Relaxed structures from a DFT study of gaseous Hf(CH2SiMe3)Cl3; name: trichloro(trimethylsilylmethyl)hafnium

They can include metastable forms and fragments. An ion may have rearranged or come apart. Learned potentials proposed many of the starting structures.

The neutral form of Hf(CH2SiMe3)Cl3 (4 C, 3 Cl, 11 H, 1 Hf and 1 Si atoms, singlet), relaxed in ωB97X-D3(BJ):
20
pbc="F F F"
Hf 2.047 1.819 -0.325
C -0.831 -1.952 1.169
Si -0.465 -0.417 0.16
C -2.005 0.634 0.02
C 0.106 -0.945 -1.548
C 0.885 0.586 0.997
H 0.063 -2.591 1.256
H -1.156 -1.686 2.188
H -1.63 -2.55 0.703
H -1.819 1.552 -0.558
H -2.373 0.927 1.017
H -2.81 0.075 -0.484
H 0.288 -0.089 -2.218
H 1.03 -1.543 -1.501
H -0.67 -1.564 -2.027
H 0.451 1.193 1.812
H 1.621 -0.106 1.453
Cl 3.568 0.397 -1.376
Cl 0.571 2.896 -1.778
Cl 3.13 3.365 1.041

The cation of Hf(CH2SiMe3)Cl3 (4 C, 3 Cl, 11 H, 1 Hf and 1 Si atoms, charge +1, doublet), relaxed in ωB97X-D3(BJ):
20
pbc="F F F"
Hf -0.705 -0.56 1.909
C 0.06 1.674 0.452
Si 0.123 0.138 -0.646
C 1.326 -1.102 0.124
C 0.593 0.55 -2.381
C -1.578 -0.65 -0.536
H 1.056 2.137 0.353
H -0.689 2.352 0.011
H -0.128 1.719 1.542
H 1.277 -2.025 -0.475
H 2.316 -0.639 -0.023
H 1.375 -1.44 1.176
H -0.128 1.255 -2.821
H 0.619 -0.359 -3
H 1.593 1.014 -2.391
H -1.737 -1.709 -0.773
H -2.492 -0.044 -0.589
Cl -2.648 0.518 2.476
Cl -1.095 -2.813 2.083
Cl 0.861 -0.018 3.507

The anion of Hf(CH2SiMe3)Cl3 (4 C, 3 Cl, 11 H, 1 Hf and 1 Si atoms, charge -1, doublet), relaxed in ωB97X-D3(BJ):
20
pbc="F F F"
Hf 0.986 1.764 1.885
C -1.847 0.104 0.119
Si -0.117 -0.496 -0.316
C 0.523 0.535 -1.757
C -0.3 -2.273 -0.946
C 1.03 -0.35 1.115
H -1.854 1.183 0.342
H -2.544 -0.076 -0.718
H -2.232 -0.417 1.011
H -0.118 0.419 -2.647
H 1.548 0.234 -2.031
H 0.547 1.604 -1.491
H 0.68 -2.681 -1.249
H -0.702 -2.926 -0.153
H -0.979 -2.333 -1.814
H 0.743 -1.024 1.944
H 2.06 -0.593 0.8
Cl 3.308 2.265 1.386
Cl -0.708 1.288 3.566
Cl -0.024 3.773 0.954

The neutral form of Hf(CH2SiMe3)Cl2 (4 C, 2 Cl, 11 H, 1 Hf and 1 Si atoms, doublet), relaxed in ωB97X-D3(BJ):
19
pbc="F F F"
Hf 1.766 1.856 -1.161
C -0.656 -1.36 1.789
Si -0.222 -0.311 0.3
C -1.627 0.884 -0.043
C 0.033 -1.425 -1.189
C 1.347 0.666 0.597
H 0.152 -2.073 2.018
H -0.813 -0.732 2.681
H -1.578 -1.937 1.613
H -1.468 1.467 -0.965
H -1.748 1.603 0.784
H -2.579 0.341 -0.159
H 0.21 -0.853 -2.115
H 0.899 -2.09 -1.041
H -0.853 -2.058 -1.358
H 1.213 1.322 1.477
H 2.182 -0.031 0.799
Cl 3.01 0.769 -2.829
Cl 0.732 3.964 -1.197

The cation of Hf(CH2SiMe3)Cl2 (4 C, 2 Cl, 11 H, 1 Hf and 1 Si atoms, charge +1, singlet), relaxed in ωB97X-D3(BJ):
19
pbc="F F F"
Hf -0.611 1.8 1.23
C -1.121 -1.459 -1.173
Si 0.102 -0.586 -0.098
C 1.876 -1.088 -0.204
C 0.122 1.293 -0.887
C -0.497 -0.283 1.647
H -2.119 -0.998 -1.108
H -0.806 -1.468 -2.228
H -1.216 -2.505 -0.84
H 1.989 -2.109 0.196
H 2.241 -1.09 -1.242
H 2.521 -0.425 0.394
H 0.479 0.989 -1.881
H 0.894 2.039 -0.578
H -0.832 1.822 -1.13
H -1.463 -0.775 1.846
H 0.253 -0.574 2.4
Cl -2.805 2.485 1.23
Cl 0.994 2.929 2.425

The anion of Hf(CH2SiMe3)Cl2 (4 C, 2 Cl, 11 H, 1 Hf and 1 Si atoms, charge -1, singlet), relaxed in ωB97X-D3(BJ):
19
pbc="F F F"
Hf 0.56 -2.986 0.033
C -0.585 0.505 1.753
Si 0.002 0.476 -0.034
C -1.497 0.303 -1.155
C 0.763 2.171 -0.391
C 1.192 -0.901 -0.308
H -1.279 1.344 1.929
H -1.102 -0.435 2.006
H 0.268 0.612 2.443
H -1.193 0.283 -2.215
H -2.198 1.143 -1.013
H -2.032 -0.637 -0.946
H 1.637 2.351 0.257
H 1.105 2.231 -1.438
H 0.038 2.986 -0.221
H 2.073 -0.812 0.363
H 1.544 -0.929 -1.361
Cl -1.701 -3.269 0.776
Cl 2.407 -4.436 -0.476
